Relaxed structures: Fm-3m Ag(100) on Cmcm SnSe(010)

2 cells of Ag(100) on 1 of SnSe(010), with [010] along [001]; the film is strained by +4.2% and +3.6% in the plane and −5.5% along its normal. The learned potential PET-MAD placed the film on the substrate, for up to three pairs of terminations. DFT then relaxed up to 6 Å on each side of the interface, with the rest of the substrate held and the rest of the film rigid, and the same atoms of each slab alone.

The interface (Ag12Se8Sn8), relaxed in r2SCAN+rVV10:
28
Lattice="4.2284 0 0 0 4.2553 0 0 0 46.08" pbc="T T F"
Sn 0.921 4.089 6.612
Se 3.192 2.057 6.858
Se 1.073 4.179 9.313
Sn 3.019 1.94 9.561
Sn 1.057 2.128 12.549
Se 3.171 0 12.795
Se 1.057 2.128 15.255
Sn 3.171 0 15.501
Sn 1.057 0 18.418
Se 3.171 2.128 18.664
Se 1.057 0 21.124
Sn 3.171 2.128 21.37
Sn 1.109 1.828 24.255
Se 3.212 4.203 24.557
Se 1.095 2.065 27.046
Sn 3.227 3.938 27.279
Ag 0.978 2.434 29.895
Ag 3.092 0.31 29.979
Ag 0.975 0.325 31.838
Ag 3.086 2.44 31.831
Ag 3.085 0.325 33.731
Ag 0.97 2.455 33.728
Ag 0.97 0.327 35.671
Ag 3.084 2.454 35.671
Ag 3.081 0.326 37.61
Ag 0.967 2.454 37.61
Ag 0.965 0.327 39.495
Ag 3.079 2.455 39.495

The strained slab of Fm-3m Ag(100) alone (Ag12), relaxed in r2SCAN+rVV10:
12
Lattice="4.2284 0 0 0 4.2553 0 0 0 23.04" pbc="T T F"
Ag 3.066 0.364 6.744
Ag 0.951 2.492 6.744
Ag 0.952 0.364 8.63
Ag 3.066 2.491 8.63
Ag 3.067 0.363 10.532
Ag 0.953 2.491 10.532
Ag 0.953 0.363 12.479
Ag 3.067 2.491 12.479
Ag 3.064 0.362 14.418
Ag 0.95 2.49 14.418
Ag 0.949 0.364 16.304
Ag 3.063 2.491 16.304
